Relaxed structures from a DFT study of Cu on Si's site in SiO2 (P3221)

They can include metastable forms, forms that only their symmetry keeps from distorting, and reference structures, such as a clean host or a free molecule. Many lattices were held, and may come from another functional. Learned potentials proposed many of the starting structures, and made any amorphous part.

A supercell with the defect (1 Cu, 96 O and 47 Si atoms, charge -1, net moment 2 μB), relaxed in HSE06:
144
Lattice="-12.2981 4.2602 0 -2.4596 -12.7805 0 7.3788 4.2602 10.8321" pbc="T T T"
Si -6.067 -2.017 0.008
Si -1.174 -2.005 0.021
Si -8.532 2.258 0.012
O -2.181 -6.072 0.643
O -12.028 -5.996 0.623
O -7.091 -5.968 0.638
O -9.531 -1.762 0.647
O -4.641 -10.308 0.666
O -4.626 -1.756 0.673
O -12.02 2.523 0.66
O -7.088 2.502 0.676
O -2.164 -11.051 1.148
O -9.562 -6.718 1.095
O -11.995 -2.489 1.135
O -4.638 1.721 1.136
O -4.639 -6.707 1.187
O -7.078 -2.51 1.163
O -2.174 -2.49 1.197
O -9.556 1.772 1.155
Si -3.608 -10.793 1.805
Si -11.008 -6.499 1.766
Si -6.1 -6.476 1.806
Si -1.151 -6.53 1.788
Si -8.533 -2.262 1.806
Si -3.626 -2.238 1.845
Si -11.006 2.021 1.805
Si -6.069 1.991 1.822
O -11.516 -7.883 2.413
O -6.632 -7.858 2.424
O -9.045 -3.646 2.449
O -1.632 -7.904 2.475
O -4.16 -3.599 2.517
O 0.783 -3.62 2.455
O -6.606 0.623 2.475
O -1.645 0.607 2.461
O -3.511 -9.657 2.944
O -10.926 -5.392 2.937
O -1.083 -5.392 2.935
O 1.363 -1.109 2.949
O -6.045 -5.363 2.972
O -8.469 -1.146 2.964
O -3.552 -1.103 2.986
O -5.951 3.112 2.967
Si -7.491 -8.523 3.622
Si -2.585 -8.529 3.618
Si -9.979 -4.275 3.604
Si -0.15 -4.264 3.599
Si -7.557 0.006 3.629
Si -2.593 0.022 3.629
Si -9.977 4.274 3.589
Si -5.107 -4.248 3.653
O -8.528 1.123 4.247
O 1.394 1.16 4.243
O -8.448 -7.411 4.287
O -3.527 -7.39 4.254
O -10.905 -3.133 4.258
O -6.051 -3.137 4.329
O -1.092 -3.14 4.262
O -3.488 1.188 4.262
O -9.054 3.642 4.732
O -4.004 3.69 4.719
O -1.655 -9.142 4.787
O -9.055 -4.916 4.755
O -4.175 -4.91 4.791
O 0.784 -4.898 4.751
O -6.63 -0.635 4.78
O -1.656 -0.631 4.77
Si -8.526 -6.28 5.43
Si -3.644 -6.29 5.426
Si 1.3 -6.271 5.412
Si -1.155 -2.014 5.416
Si -8.478 2.278 5.399
Si -3.461 2.336 5.42
Si 1.354 2.263 5.418
Si -6.13 -1.993 5.471
O -6.984 2.566 5.864
O -1.914 2.555 5.889
O 2.825 2.511 6.024
O -7.072 -6.006 6.063
O -2.199 -6.022 6.084
O -9.566 -1.766 6.098
O -4.661 -1.758 6.086
O 0.299 -1.794 6.064
O 0.27 -6.768 6.547
O -4.645 -6.817 6.576
O -7.128 -2.489 6.639
O -2.183 -2.5 6.559
O 2.796 -2.438 6.575
O 0.418 1.758 6.634
O -7.054 6.03 6.612
O -4.259 1.913 6.714
Si -6.097 -6.55 7.231
Si -1.165 -6.506 7.221
Si 1.339 -2.256 7.211
Si -3.627 -2.24 7.221
Cu -5.996 1.86 7.221
Si -1.083 2.03 7.168
Si 3.773 1.982 7.221
Si -8.598 -2.308 7.275
O -6.914 0.385 7.725
O 3.185 -8.005 7.808
O 3.222 0.602 7.83
O -1.662 0.666 7.803
O -1.655 -7.879 7.896
O -4.124 -3.621 7.883
O 0.844 -3.647 7.866
O -4.208 4.878 7.868
O -1.068 3.14 8.346
O -5.976 -5.418 8.378
O -1.066 -5.368 8.358
O -3.527 -1.104 8.357
O 1.355 -1.14 8.379
O 3.789 3.067 8.419
O 3.662 -5.588 8.555
O -6.107 3.066 8.58
Si 2.281 -8.563 9.024
Si 4.624 -4.356 9.021
Si -5.059 -4.269 9.026
Si -0.112 -4.251 9.016
Si 2.32 -0.018 9.013
Si -2.589 0.051 8.972
Si -5.114 4.219 9.044
Si -0.14 4.258 9.031
O 1.364 -7.399 9.656
O 3.724 -3.21 9.725
O -6.006 -3.143 9.672
O -1.04 -3.101 9.652
O 1.404 1.122 9.689
O -3.515 1.164 9.662
O -6.008 5.4 9.71
O -1.071 5.391 9.693
O -1.638 -0.59 10.115
O -4.114 -4.885 10.18
O 0.783 -4.902 10.188
O 3.261 -0.652 10.155
O -6.663 -0.646 10.177
O 0.785 3.616 10.185
O 5.677 3.631 10.199
O -4.088 3.686 10.196
Si 1.298 -6.287 10.825
Si -6.102 -2.004 10.812
Si -1.148 -1.963 10.79
Si 3.746 -2.036 10.821
Si -3.607 2.286 10.814
